Relaxed structures from a DFT study of the reaction GeH4(g) + Cl* → H* + GeH3Cl(g) (exchange with a surface group; the two bonds swap partners) at a surface Si atom on Cl-covered Si(001)-2×1, strained by −3.0% in its plane

They can include metastable forms and reference structures, such as a clean host or a free molecule. Learned potentials proposed many of the starting structures, and made any amorphous part.

A slab (Cl16H32Si112), relaxed in r2SCAN+rVV10 with the first 64 atoms held:
160
Lattice="14.9135 0 0 0 14.9135 0 0 0 27.5" pbc="T T F"
H 1.864 0.753 6
H 5.593 0.753 6
H 9.321 0.753 6
H 13.049 0.753 6
H 1.864 2.975 6
H 5.593 2.975 6
H 9.321 2.975 6
H 13.049 2.975 6
H 1.864 4.482 6
H 5.593 4.482 6
H 9.321 4.482 6
H 13.049 4.482 6
H 1.864 6.704 6
H 5.593 6.704 6
H 9.321 6.704 6
H 13.049 6.704 6
H 1.864 8.21 6
H 5.593 8.21 6
H 9.321 8.21 6
H 13.049 8.21 6
H 1.864 10.432 6
H 5.593 10.432 6
H 9.321 10.432 6
H 13.049 10.432 6
H 1.864 11.938 6
H 5.593 11.938 6
H 9.321 11.938 6
H 13.049 11.938 6
H 1.864 14.16 6
H 5.593 14.16 6
H 9.321 14.16 6
H 13.049 14.16 6
Si 1.864 1.864 6.993
Si 5.593 1.864 6.993
Si 9.321 1.864 6.993
Si 13.049 1.864 6.993
Si 1.864 5.593 6.993
Si 5.593 5.593 6.993
Si 9.321 5.593 6.993
Si 13.049 5.593 6.993
Si 1.864 9.321 6.993
Si 5.593 9.321 6.993
Si 9.321 9.321 6.993
Si 13.049 9.321 6.993
Si 1.864 13.049 6.993
Si 5.593 13.049 6.993
Si 9.321 13.049 6.993
Si 13.049 13.049 6.993
Si 0 1.864 8.38
Si 3.728 1.864 8.38
Si 7.457 1.864 8.38
Si 11.185 1.864 8.38
Si 0 5.593 8.38
Si 3.728 5.593 8.38
Si 7.457 5.593 8.38
Si 11.185 5.593 8.38
Si 0 9.321 8.38
Si 3.728 9.321 8.38
Si 7.457 9.321 8.38
Si 11.185 9.321 8.38
Si 0 13.049 8.38
Si 3.728 13.049 8.38
Si 7.457 13.049 8.38
Si 11.185 13.049 8.38
Si 3.757 0 9.767
Si 7.429 0 9.768
Si 11.213 0 9.767
Si 14.886 0 9.767
Si 3.757 3.729 9.767
Si 7.43 3.728 9.768
Si 11.212 3.729 9.768
Si 14.886 3.729 9.768
Si 3.756 7.457 9.768
Si 7.428 7.457 9.768
Si 11.213 7.457 9.768
Si 14.886 7.458 9.768
Si 3.757 11.185 9.768
Si 7.429 11.185 9.768
Si 11.212 11.185 9.767
Si 14.886 11.185 9.768
Si 1.865 0 11.09
Si 9.321 0 11.091
Si 1.865 3.73 11.091
Si 9.321 3.728 11.092
Si 1.865 7.458 11.09
Si 9.321 7.456 11.09
Si 1.864 11.186 11.091
Si 9.321 11.185 11.091
Si 5.593 0 11.22
Si 13.049 0 11.218
Si 5.593 3.727 11.218
Si 13.049 3.728 11.219
Si 5.592 7.456 11.22
Si 13.049 7.456 11.219
Si 5.593 11.185 11.22
Si 13.049 11.185 11.218
Si 1.865 1.865 12.448
Si 9.32 9.32 12.449
Si 9.321 1.864 12.452
Si 1.864 5.594 12.45
Si 9.322 5.593 12.45
Si 1.864 9.322 12.451
Si 9.321 13.049 12.451
Si 1.865 13.05 12.45
Si 5.592 1.864 12.638
Si 13.049 1.864 12.636
Si 5.593 5.591 12.637
Si 13.049 5.592 12.637
Si 5.591 9.32 12.637
Si 13.049 9.321 12.635
Si 5.593 13.049 12.638
Si 13.049 13.05 12.636
Si 0.07 1.863 13.936
Si 3.657 1.864 13.938
Si 7.526 1.862 13.939
Si 11.115 1.864 13.939
Si 0.069 5.592 13.938
Si 3.658 5.593 13.938
Si 7.527 5.593 13.938
Si 11.116 5.593 13.939
Si 0.068 9.321 13.937
Si 3.658 9.32 13.939
Si 7.526 9.321 13.938
Si 11.113 9.321 13.937
Si 0.071 13.049 13.937
Si 3.658 13.048 13.939
Si 7.528 13.048 13.938
Si 11.116 13.048 13.938
Si 0.665 -0.001 15.193
Si 3.062 0 15.192
Si 8.124 -0.001 15.193
Si 10.521 -0.001 15.193
Si 0.665 3.727 15.191
Si 3.061 3.729 15.192
Si 8.124 3.728 15.19
Si 10.52 3.728 15.193
Si 0.665 7.457 15.191
Si 3.062 7.456 15.194
Si 8.123 7.456 15.192
Si 10.519 7.458 15.192
Si 0.666 11.185 15.191
Si 3.062 11.184 15.194
Si 8.124 11.184 15.193
Si 10.52 11.185 15.193
Cl 3.772 0.004 17.12
Cl 11.23 0.003 17.12
Cl 14.872 0 17.122
Cl 3.771 3.729 17.12
Cl 7.414 3.725 17.118
Cl 11.226 3.729 17.123
Cl 14.867 3.727 17.118
Cl 3.766 7.458 17.125
Cl 7.411 7.454 17.12
Cl 11.23 7.459 17.12
Cl 14.873 7.458 17.12
Cl 3.773 11.186 17.122
Cl 7.415 11.184 17.122
Cl 11.227 11.183 17.122
Cl 14.866 11.186 17.118
Cl 7.416 14.91 17.121

A slab (Cl16GeH36Si112), relaxed in r2SCAN+rVV10 with the first 64 atoms held:
165
Lattice="14.9135 0 0 0 14.9135 0 0 0 27.5" pbc="T T F"
H 1.864 0.753 6
H 5.593 0.753 6
H 9.321 0.753 6
H 13.049 0.753 6
H 1.864 2.975 6
H 5.593 2.975 6
H 9.321 2.975 6
H 13.049 2.975 6
H 1.864 4.482 6
H 5.593 4.482 6
H 9.321 4.482 6
H 13.049 4.482 6
H 1.864 6.704 6
H 5.593 6.704 6
H 9.321 6.704 6
H 13.049 6.704 6
H 1.864 8.21 6
H 5.593 8.21 6
H 9.321 8.21 6
H 13.049 8.21 6
H 1.864 10.432 6
H 5.593 10.432 6
H 9.321 10.432 6
H 13.049 10.432 6
H 1.864 11.938 6
H 5.593 11.938 6
H 9.321 11.938 6
H 13.049 11.938 6
H 1.864 14.16 6
H 5.593 14.16 6
H 9.321 14.16 6
H 13.049 14.16 6
Si 1.864 1.864 6.993
Si 5.593 1.864 6.993
Si 9.321 1.864 6.993
Si 13.049 1.864 6.993
Si 1.864 5.593 6.993
Si 5.593 5.593 6.993
Si 9.321 5.593 6.993
Si 13.049 5.593 6.993
Si 1.864 9.321 6.993
Si 5.593 9.321 6.993
Si 9.321 9.321 6.993
Si 13.049 9.321 6.993
Si 1.864 13.049 6.993
Si 5.593 13.049 6.993
Si 9.321 13.049 6.993
Si 13.049 13.049 6.993
Si 0 1.864 8.38
Si 3.728 1.864 8.38
Si 7.457 1.864 8.38
Si 11.185 1.864 8.38
Si 0 5.593 8.38
Si 3.728 5.593 8.38
Si 7.457 5.593 8.38
Si 11.185 5.593 8.38
Si 0 9.321 8.38
Si 3.728 9.321 8.38
Si 7.457 9.321 8.38
Si 11.185 9.321 8.38
Si 0 13.049 8.38
Si 3.728 13.049 8.38
Si 7.457 13.049 8.38
Si 11.185 13.049 8.38
Si 3.757 0 9.767
Si 7.429 0 9.768
Si 11.213 0 9.767
Si 14.886 0 9.767
Si 3.757 3.729 9.767
Si 7.43 3.728 9.768
Si 11.212 3.729 9.768
Si 14.886 3.729 9.768
Si 3.756 7.457 9.768
Si 7.428 7.457 9.768
Si 11.214 7.457 9.768
Si 14.886 7.458 9.768
Si 3.757 11.185 9.768
Si 7.429 11.185 9.768
Si 11.213 11.185 9.767
Si 14.886 11.185 9.768
Si 1.865 0 11.09
Si 9.321 0.001 11.09
Si 1.865 3.73 11.091
Si 9.321 3.728 11.092
Si 1.865 7.458 11.09
Si 9.321 7.456 11.09
Si 1.864 11.186 11.091
Si 9.321 11.185 11.091
Si 5.593 0 11.22
Si 13.05 0 11.218
Si 5.593 3.727 11.218
Si 13.049 3.728 11.219
Si 5.592 7.456 11.22
Si 13.049 7.456 11.219
Si 5.593 11.186 11.22
Si 13.049 11.185 11.219
Si 1.865 1.865 12.448
Si 9.322 5.593 12.45
Si 9.32 9.32 12.449
Si 9.322 13.05 12.449
Si 9.321 1.864 12.452
Si 1.864 5.594 12.451
Si 1.864 9.322 12.451
Si 1.865 13.05 12.451
Si 5.592 1.864 12.638
Si 13.049 1.864 12.636
Si 5.592 5.591 12.637
Si 13.049 5.592 12.638
Si 5.591 9.321 12.637
Si 13.048 9.321 12.636
Si 5.593 13.049 12.638
Si 13.05 13.05 12.636
Si 0.07 1.863 13.936
Si 3.657 1.865 13.938
Si 7.526 1.863 13.94
Si 11.115 1.864 13.939
Si 0.069 5.592 13.938
Si 3.658 5.593 13.939
Si 7.527 5.592 13.936
Si 11.115 5.593 13.939
Si 0.068 9.321 13.937
Si 3.658 9.32 13.94
Si 7.526 9.322 13.936
Si 11.113 9.321 13.938
Si 0.071 13.049 13.938
Si 3.659 13.048 13.94
Si 7.528 13.049 13.936
Si 11.116 13.049 13.937
Si 0.665 -0.001 15.193
Si 3.062 0 15.193
Si 8.124 -0.001 15.192
Si 10.521 -0.001 15.193
Si 0.665 3.727 15.191
Si 3.061 3.729 15.193
Si 8.124 3.728 15.191
Si 10.52 3.728 15.193
Si 0.665 7.457 15.192
Si 3.062 7.457 15.196
Si 8.122 7.457 15.188
Si 10.518 7.457 15.193
Si 0.666 11.185 15.192
Si 3.063 11.184 15.195
Si 8.123 11.186 15.191
Si 10.52 11.186 15.193
Cl 3.771 0.004 17.12
Cl 11.228 0.002 17.12
Cl 14.871 0 17.122
Cl 3.771 3.73 17.121
Cl 7.416 3.729 17.12
Cl 11.225 3.729 17.123
Cl 14.867 3.727 17.119
Cl 3.766 7.459 17.126
Cl 7.401 7.452 17.113
Cl 11.224 7.455 17.123
Cl 14.87 7.458 17.12
Cl 3.774 11.185 17.123
Cl 7.409 11.187 17.117
Cl 11.229 11.187 17.121
Cl 14.867 11.185 17.119
Cl 7.416 14.91 17.121
H 9.518 9.457 19.267
H 7.134 9.365 19.944
Ge 8.549 8.961 20.326
H 8.632 7.445 20.424
H 8.905 9.579 21.67

A slab (Cl15H33Si112), relaxed in r2SCAN+rVV10 with the first 64 atoms held:
160
Lattice="14.9135 0 0 0 14.9135 0 0 0 27.5" pbc="T T F"
H 1.864 0.753 6
H 5.593 0.753 6
H 9.321 0.753 6
H 13.049 0.753 6
H 1.864 2.975 6
H 5.593 2.975 6
H 9.321 2.975 6
H 13.049 2.975 6
H 1.864 4.482 6
H 5.593 4.482 6
H 9.321 4.482 6
H 13.049 4.482 6
H 1.864 6.704 6
H 5.593 6.704 6
H 9.321 6.704 6
H 13.049 6.704 6
H 1.864 8.21 6
H 5.593 8.21 6
H 9.321 8.21 6
H 13.049 8.21 6
H 1.864 10.432 6
H 5.593 10.432 6
H 9.321 10.432 6
H 13.049 10.432 6
H 1.864 11.938 6
H 5.593 11.938 6
H 9.321 11.938 6
H 13.049 11.938 6
H 1.864 14.16 6
H 5.593 14.16 6
H 9.321 14.16 6
H 13.049 14.16 6
Si 1.864 1.864 6.993
Si 5.593 1.864 6.993
Si 9.321 1.864 6.993
Si 13.049 1.864 6.993
Si 1.864 5.593 6.993
Si 5.593 5.593 6.993
Si 9.321 5.593 6.993
Si 13.049 5.593 6.993
Si 1.864 9.321 6.993
Si 5.593 9.321 6.993
Si 9.321 9.321 6.993
Si 13.049 9.321 6.993
Si 1.864 13.049 6.993
Si 5.593 13.049 6.993
Si 9.321 13.049 6.993
Si 13.049 13.049 6.993
Si 0 1.864 8.38
Si 3.728 1.864 8.38
Si 7.457 1.864 8.38
Si 11.185 1.864 8.38
Si 0 5.593 8.38
Si 3.728 5.593 8.38
Si 7.457 5.593 8.38
Si 11.185 5.593 8.38
Si 0 9.321 8.38
Si 3.728 9.321 8.38
Si 7.457 9.321 8.38
Si 11.185 9.321 8.38
Si 0 13.049 8.38
Si 3.728 13.049 8.38
Si 7.457 13.049 8.38
Si 11.185 13.049 8.38
Si 3.756 0 9.768
Si 7.428 0 9.768
Si 11.208 0 9.77
Si 14.884 0 9.768
Si 3.756 3.728 9.767
Si 7.431 3.727 9.766
Si 11.214 3.728 9.768
Si 14.884 3.729 9.769
Si 3.755 7.457 9.766
Si 7.431 7.457 9.766
Si 11.217 7.457 9.766
Si 14.886 7.457 9.768
Si 3.756 11.185 9.767
Si 7.43 11.186 9.766
Si 11.214 11.186 9.769
Si 14.884 11.185 9.769
Si 1.863 0 11.091
Si 9.316 0.001 11.098
Si 1.863 3.728 11.091
Si 9.322 3.727 11.09
Si 1.864 7.456 11.09
Si 9.325 7.457 11.085
Si 1.863 11.185 11.09
Si 9.321 11.188 11.09
Si 5.593 0 11.221
Si 13.048 0 11.22
Si 5.595 3.726 11.217
Si 13.049 3.733 11.225
Si 5.593 7.456 11.214
Si 13.051 7.457 11.222
Si 5.595 11.188 11.217
Si 13.048 11.181 11.225
Si 9.324 5.593 12.442
Si 1.862 9.32 12.449
Si 9.322 9.322 12.442
Si 1.863 1.864 12.451
Si 9.314 1.867 12.457
Si 1.863 5.592 12.45
Si 1.863 13.049 12.451
Si 9.315 13.048 12.457
Si 5.593 1.864 12.639
Si 13.047 1.865 12.638
Si 5.599 5.592 12.63
Si 13.048 5.599 12.648
Si 5.599 9.321 12.63
Si 13.048 9.315 12.648
Si 5.593 13.049 12.639
Si 13.047 13.049 12.638
Si 0.068 1.864 13.939
Si 3.657 1.864 13.938
Si 11.112 1.866 13.94
Si 0.075 5.597 13.947
Si 3.664 5.588 13.929
Si 7.534 5.605 13.928
Si 11.106 5.601 13.944
Si 0.075 9.316 13.947
Si 3.663 9.326 13.926
Si 7.533 9.307 13.929
Si 11.104 9.314 13.943
Si 0.069 13.049 13.939
Si 3.657 13.05 13.938
Si 11.113 13.05 13.94
Si 7.521 1.866 13.952
Si 7.521 13.046 13.951
Si 0.664 0 15.194
Si 3.061 0 15.193
Si 8.123 -0.001 15.2
Si 10.52 0.002 15.195
Si 0.668 3.727 15.193
Si 3.064 3.73 15.19
Si 8.121 3.744 15.186
Si 10.517 3.731 15.192
Si 0.692 7.456 15.206
Si 3.093 7.458 15.18
Si 8.089 7.456 15.219
Si 10.483 7.458 15.206
Si 0.669 11.186 15.193
Si 3.066 11.183 15.189
Si 8.118 11.168 15.187
Si 10.515 11.184 15.191
H 7.524 7.452 16.594
Cl 3.772 0.002 17.12
Cl 7.42 -0.001 17.131
Cl 11.231 0.004 17.122
Cl 14.871 0 17.123
Cl 3.77 3.727 17.12
Cl 11.226 3.732 17.121
Cl 14.877 3.723 17.124
Cl 7.414 3.822 17.117
Cl 0.003 7.456 17.142
Cl 3.895 7.463 17.078
Cl 11.241 7.459 17.121
Cl 7.412 11.082 17.12
Cl 3.777 11.172 17.118
Cl 11.224 11.187 17.121
Cl 14.878 11.189 17.123
